Relaxed structures: P2/c ZnWO4(110) on Fm-3m ZrO2(110)

1 cell of ZnWO4(110) on 2 of ZrO2(110), with [001] along [001]; the film is strained by +3.5% and −2.3% in the plane and −0.2% along its normal. The learned potential PET-MAD placed the film on the substrate, for up to three pairs of terminations. DFT then relaxed up to 6 Å on each side of the interface, with the rest of the substrate held and the rest of the film rigid, and the same atoms of each slab alone.

The interface (84 O, 10 W, 10 Zn and 22 Zr atoms), relaxed in r2SCAN+rVV10:
126
Lattice="0 5.0807 0 -7.1852 0 0 0 0 50.4" pbc="T T F"
O -5.389 1.227 6.727
O -1.796 1.227 6.727
O -5.389 3.863 6.726
O -1.797 3.863 6.726
Zr -7.184 5.079 6.99
Zr -3.592 5.079 6.99
Zr -5.387 2.539 8.381
Zr -1.795 2.539 8.381
O -7.184 1.272 8.563
O -3.592 1.272 8.563
O -7.184 3.796 8.562
O -3.591 3.796 8.562
Zr -3.593 0 10.43
Zr 0 0 10.43
O -5.388 1.271 10.357
O -1.796 1.271 10.357
O -5.389 3.819 10.357
O -1.796 3.819 10.357
O -3.593 1.27 12.146
O 0 1.27 12.146
Zr -5.389 2.54 12.146
Zr -1.796 2.54 12.146
O -3.593 3.811 12.146
O 0 3.811 12.146
Zr -3.593 0 13.942
Zr 0 0 13.942
O -5.389 1.27 13.942
O -1.796 1.27 13.942
O -5.389 3.811 13.942
O -1.796 3.811 13.942
O -3.593 1.27 15.738
O 0 1.27 15.738
Zr -5.389 2.54 15.738
Zr -1.796 2.54 15.738
O -3.593 3.811 15.738
O 0 3.811 15.738
Zr -3.593 0 17.535
Zr 0 0 17.535
O -5.389 1.27 17.535
O -1.796 1.27 17.535
O -5.389 3.811 17.535
O -1.796 3.811 17.535
O -3.593 1.27 19.331
O 0 1.27 19.331
Zr -5.389 2.54 19.331
Zr -1.796 2.54 19.331
O -3.593 3.811 19.331
O 0 3.811 19.331
Zr -7.166 0.033 21.091
O -1.875 1.364 21.07
O -5.476 3.92 21.07
O -5.303 1.354 21.222
O -1.671 3.888 21.202
Zr -3.567 5.058 21.155
O -3.629 3.531 22.608
O -0.176 1.068 22.887
Zr -1.766 2.536 22.91
Zr -5.331 2.534 22.953
O -3.368 1.061 23.126
O -7.07 3.639 23.129
O -5.53 1.334 24.608
O -2.035 3.884 24.559
Zr -7.057 5.018 24.715
O -5.117 3.964 24.863
Zr -3.576 0.22 24.976
O -1.464 1.368 25.108
O -3.606 1.913 26.179
O -0.159 3.42 26.195
Zn -5.474 2.609 26.363
W -1.894 2.774 26.428
O -2.77 4.358 26.894
O -6.381 0.739 26.966
O -1.636 1.942 27.988
O -5.282 3.608 28.142
W -6.218 0.108 28.629
Zn -2.596 0.153 28.698
O -4.362 1.064 28.902
O -0.647 4.459 28.899
O -6.555 1.71 29.66
O -3.08 3.399 29.736
Zn -1.103 2.681 29.939
W -4.694 2.661 29.963
O -5.625 4.237 30.478
O -2.034 0.882 30.627
O -4.584 1.918 31.581
O -0.979 3.624 31.732
W -1.913 0.134 32.242
Zn -5.481 0.108 32.254
O -0.042 1.075 32.513
O -3.523 4.451 32.459
O -2.247 1.725 33.278
O -5.947 3.424 33.333
Zn -3.993 2.69 33.54
W -0.374 2.665 33.551
O -1.305 4.257 34.06
O -4.888 0.875 34.209
O -0.284 1.942 35.181
O -3.865 3.648 35.331
W -4.799 0.158 35.842
Zn -1.181 0.132 35.853
O -2.928 1.099 36.112
O -6.409 4.475 36.058
O -5.133 1.749 36.877
O -1.648 3.448 36.933
Zn -6.879 2.714 37.14
W -3.26 2.689 37.15
O -4.191 4.281 37.66
O -0.589 0.899 37.808
O -3.156 1.933 38.761
O -6.737 3.667 38.94
W -0.461 0.17 39.427
Zn -4.068 0.125 39.474
O -2.061 4.479 39.656
O -5.802 1.104 39.755
O -0.819 1.77 40.466
O -4.56 3.444 40.5
Zn -2.606 2.641 40.648
W -6.169 2.716 40.797
O -7.053 4.331 41.332
O -3.385 0.852 41.352
O -6.093 2.048 42.426
O -2.74 3.372 42.467
W -3.094 5.043 42.877
Zn -6.759 0.316 43.015
O -1.517 0.506 43.598
O -4.703 5.077 43.682

The strained slab of P2/c ZnWO4(110) alone (40 O, 10 W and 10 Zn atoms), relaxed in r2SCAN+rVV10:
60
Lattice="0 5.0807 0 -7.1852 0 0 0 0 32" pbc="T T F"
O -0.486 2.821 6.99
O -3.669 2.313 7.084
Zn -5.615 2.517 7.675
W -2.09 2.855 7.808
O -2.443 4.524 8.23
O -6.281 0.785 8.279
O -1.795 1.967 9.332
O -5.307 3.58 9.37
W -6.199 0.111 9.906
Zn -2.58 0.179 10.051
O -4.36 1.062 10.22
O -0.622 4.456 10.19
O -6.567 1.719 10.95
O -3.117 3.428 11.046
Zn -1.112 2.699 11.226
W -4.717 2.653 11.268
O -5.628 4.24 11.756
O -2.03 0.895 11.938
O -4.587 1.919 12.886
O -0.983 3.624 13.036
W -1.917 0.135 13.546
Zn -5.484 0.108 13.558
O -0.046 1.075 13.817
O -3.526 4.451 13.763
O -2.25 1.725 14.582
O -5.951 3.424 14.637
Zn -3.997 2.691 14.844
W -0.378 2.666 14.855
O -1.309 4.257 15.364
O -4.892 0.876 15.513
O -0.288 1.943 16.485
O -3.869 3.648 16.636
W -4.803 0.159 17.146
Zn -1.185 0.132 17.158
O -2.932 1.099 17.416
O -6.412 4.476 17.363
O -5.136 1.75 18.181
O -1.651 3.448 18.237
Zn -6.883 2.715 18.444
W -3.264 2.69 18.455
O -4.195 4.282 18.964
O -0.593 0.9 19.113
O -3.159 1.934 20.065
O -6.741 3.667 20.244
W -0.465 0.171 20.731
Zn -4.071 0.126 20.778
O -2.065 4.48 20.96
O -5.805 1.105 21.059
O -0.822 1.771 21.77
O -4.563 3.444 21.804
Zn -2.61 2.641 21.952
W -6.173 2.717 22.101
O -7.057 4.331 22.636
O -3.388 0.853 22.656
O -6.097 2.049 23.73
O -2.744 3.373 23.771
W -3.098 5.043 24.181
Zn -6.763 0.317 24.32
O -1.521 0.506 24.902
O -4.706 5.077 24.986
